Relaxed structures: Fm-3m NaCl(100) on Cmce Ba5Sb4(100)

5 cells of NaCl(100) on 1 of Ba5Sb4(100), with [031] along [010]; the film is strained by +3.8% and +3.3% in the plane and −1.2% along its normal. The learned potential PET-MAD placed the film on the substrate, for up to three pairs of terminations. DFT then relaxed up to 6 Å on each side of the interface, with the rest of the substrate held and the rest of the film rigid, and the same atoms of each slab alone.

The interface (30 Ba, 35 Cl, 35 Na and 24 Sb atoms), relaxed in r2SCAN+rVV10:
124
Lattice="9.0642 0 0 0 9.1066 0 0 0 57.6" pbc="T T F"
Sb 9.062 -0.001 6.926
Sb 4.533 4.553 6.929
Ba 2.857 1.688 7.818
Ba 7.39 2.866 7.825
Ba 1.677 6.245 7.819
Ba 6.205 7.418 7.825
Sb 5.549 1.024 10.323
Sb 1.018 3.528 10.321
Sb 8.053 5.58 10.323
Sb 3.52 8.085 10.328
Ba 4.533 4.554 10.416
Ba 9.063 9.105 10.415
Ba 2.992 1.511 12.963
Ba 7.524 3.042 12.963
Ba 1.54 6.064 12.963
Ba 6.072 7.596 12.963
Sb 0 0 13.898
Sb 4.532 4.553 13.898
Sb 4.532 0 15.729
Sb 0 4.553 15.729
Ba 7.524 1.511 16.664
Ba 2.992 3.042 16.664
Ba 6.072 6.064 16.664
Ba 1.54 7.596 16.664
Ba 4.532 0 19.267
Sb 1.024 1.03 19.267
Sb 5.556 3.524 19.267
Ba 0 4.553 19.267
Sb 3.509 5.583 19.267
Sb 8.041 8.077 19.267
Ba 7.524 1.511 21.869
Ba 2.992 3.042 21.869
Ba 6.072 6.064 21.869
Ba 1.54 7.596 21.869
Sb 4.532 0 22.805
Sb 0 4.553 22.805
Sb 0 0 24.635
Sb 4.532 4.553 24.635
Ba 2.992 1.511 25.57
Ba 7.524 3.042 25.57
Ba 1.54 6.064 25.57
Ba 6.072 7.596 25.57
Ba 4.53 4.558 28.101
Ba 0.005 9.103 28.107
Sb 5.549 1.018 28.217
Sb 1.021 3.535 28.197
Sb 8.051 5.578 28.198
Sb 3.519 8.092 28.228
Ba 2.901 1.626 30.829
Ba 7.467 2.97 30.776
Ba 1.601 6.135 30.827
Ba 6.167 7.488 30.832
Sb 4.542 4.554 31.446
Sb 9.063 0.009 31.459
Cl 9.052 4.536 33.158
Na 8.594 1.693 34.112
Na 2.92 4.038 34.098
Na 6.256 5.039 34.072
Na 0.471 7.52 34.134
Cl 2.291 1.421 34.191
Cl 5.967 2.303 34.225
Cl 3.055 6.801 34.196
Cl 6.76 7.678 34.182
Na 4.524 9.098 34.442
Na 1.901 0.997 36.927
Cl 8.317 1.813 36.901
Na 5.525 2.669 36.916
Cl 2.736 3.782 36.899
Cl 6.341 5.336 36.892
Na 3.547 6.448 36.903
Cl 0.753 7.318 36.908
Na 7.163 8.125 36.92
Na 0.008 4.565 36.986
Cl 4.531 0.001 37.065
Na 4.536 0.007 39.691
Cl 1.816 0.918 39.691
Na 8.161 1.829 39.691
Cl 5.442 2.739 39.691
Na 2.723 3.65 39.691
Cl 0.004 4.561 39.691
Na 6.348 5.471 39.691
Cl 3.629 6.382 39.691
Na 0.91 7.293 39.691
Cl 7.255 8.203 39.691
Cl 4.536 0.007 42.433
Na 1.816 0.918 42.433
Cl 8.161 1.829 42.433
Na 5.442 2.739 42.433
Cl 2.723 3.65 42.433
Na 0.004 4.561 42.433
Cl 6.348 5.471 42.433
Na 3.629 6.382 42.433
Cl 0.91 7.293 42.433
Na 7.255 8.203 42.433
Na 4.536 0.007 45.175
Cl 1.816 0.918 45.175
Na 8.161 1.829 45.175
Cl 5.442 2.739 45.175
Na 2.723 3.65 45.175
Cl 0.004 4.561 45.175
Na 6.348 5.471 45.175
Cl 3.629 6.382 45.175
Na 0.91 7.293 45.175
Cl 7.255 8.203 45.175
Cl 4.535 0.005 47.909
Na 1.831 0.924 47.938
Cl 8.161 1.826 47.909
Na 5.456 2.745 47.938
Cl 2.722 3.647 47.909
Na 0.018 4.566 47.938
Cl 6.348 5.469 47.909
Na 3.643 6.388 47.938
Cl 0.909 7.29 47.909
Na 7.269 8.209 47.938
Na 4.541 0.006 50.612
Na 8.167 1.828 50.612
Na 2.728 3.649 50.612
Na 6.354 5.47 50.612
Na 0.916 7.292 50.612
Cl 1.82 0.914 50.713
Cl 5.445 2.736 50.713
Cl 0.007 4.557 50.713
Cl 3.632 6.378 50.713
Cl 7.258 8.2 50.713

The strained slab of Fm-3m NaCl(100) alone (35 Cl and 35 Na atoms), relaxed in r2SCAN+rVV10:
70
Lattice="9.0642 0 0 0 9.1066 0 0 0 30.24" pbc="T T F"
Cl 1.815 0.91 6.845
Cl 5.439 2.733 6.845
Cl 0.004 4.555 6.835
Cl 3.631 6.377 6.845
Cl 7.251 8.201 6.846
Na 4.54 0 6.947
Na 8.167 1.818 6.946
Na 2.723 3.65 6.944
Na 6.349 5.46 6.946
Na 0.909 7.288 6.944
Cl 4.532 0.004 9.647
Na 1.817 0.914 9.612
Cl 8.159 1.829 9.645
Na 5.442 2.736 9.612
Cl 2.717 3.647 9.644
Na 0.005 4.558 9.603
Cl 6.348 5.467 9.645
Na 3.63 6.377 9.613
Cl 0.906 7.287 9.645
Na 7.256 8.2 9.614
Na 4.531 0.007 12.383
Cl 1.812 0.918 12.383
Na 8.156 1.829 12.383
Cl 5.437 2.74 12.383
Na 2.718 3.65 12.383
Cl 9.063 4.561 12.383
Na 6.344 5.471 12.383
Cl 3.624 6.382 12.383
Na 0.905 7.293 12.383
Cl 7.25 8.204 12.383
Cl 4.531 0.007 15.124
Na 1.812 0.918 15.124
Cl 8.156 1.829 15.124
Na 5.437 2.74 15.124
Cl 2.718 3.65 15.124
Na 9.063 4.561 15.124
Cl 6.344 5.471 15.124
Na 3.624 6.382 15.124
Cl 0.905 7.293 15.124
Na 7.25 8.204 15.124
Na 4.531 0.007 17.866
Cl 1.812 0.918 17.866
Na 8.156 1.829 17.866
Cl 5.437 2.74 17.866
Na 2.718 3.65 17.866
Cl 9.063 4.561 17.866
Na 6.344 5.471 17.866
Cl 3.624 6.382 17.866
Na 0.905 7.293 17.866
Cl 7.25 8.204 17.866
Cl 4.53 0.005 20.6
Na 1.826 0.924 20.63
Cl 8.156 1.826 20.6
Na 5.451 2.745 20.63
Cl 2.718 3.648 20.6
Na 0.013 4.566 20.63
Cl 6.343 5.469 20.6
Na 3.639 6.388 20.63
Cl 0.905 7.29 20.6
Na 7.264 8.209 20.63
Na 4.537 0.007 23.304
Na 8.162 1.828 23.304
Na 2.724 3.649 23.304
Na 6.349 5.471 23.304
Na 0.911 7.292 23.304
Cl 1.815 0.915 23.405
Cl 5.441 2.736 23.405
Cl 0.002 4.557 23.405
Cl 3.628 6.379 23.405
Cl 7.253 8.2 23.405
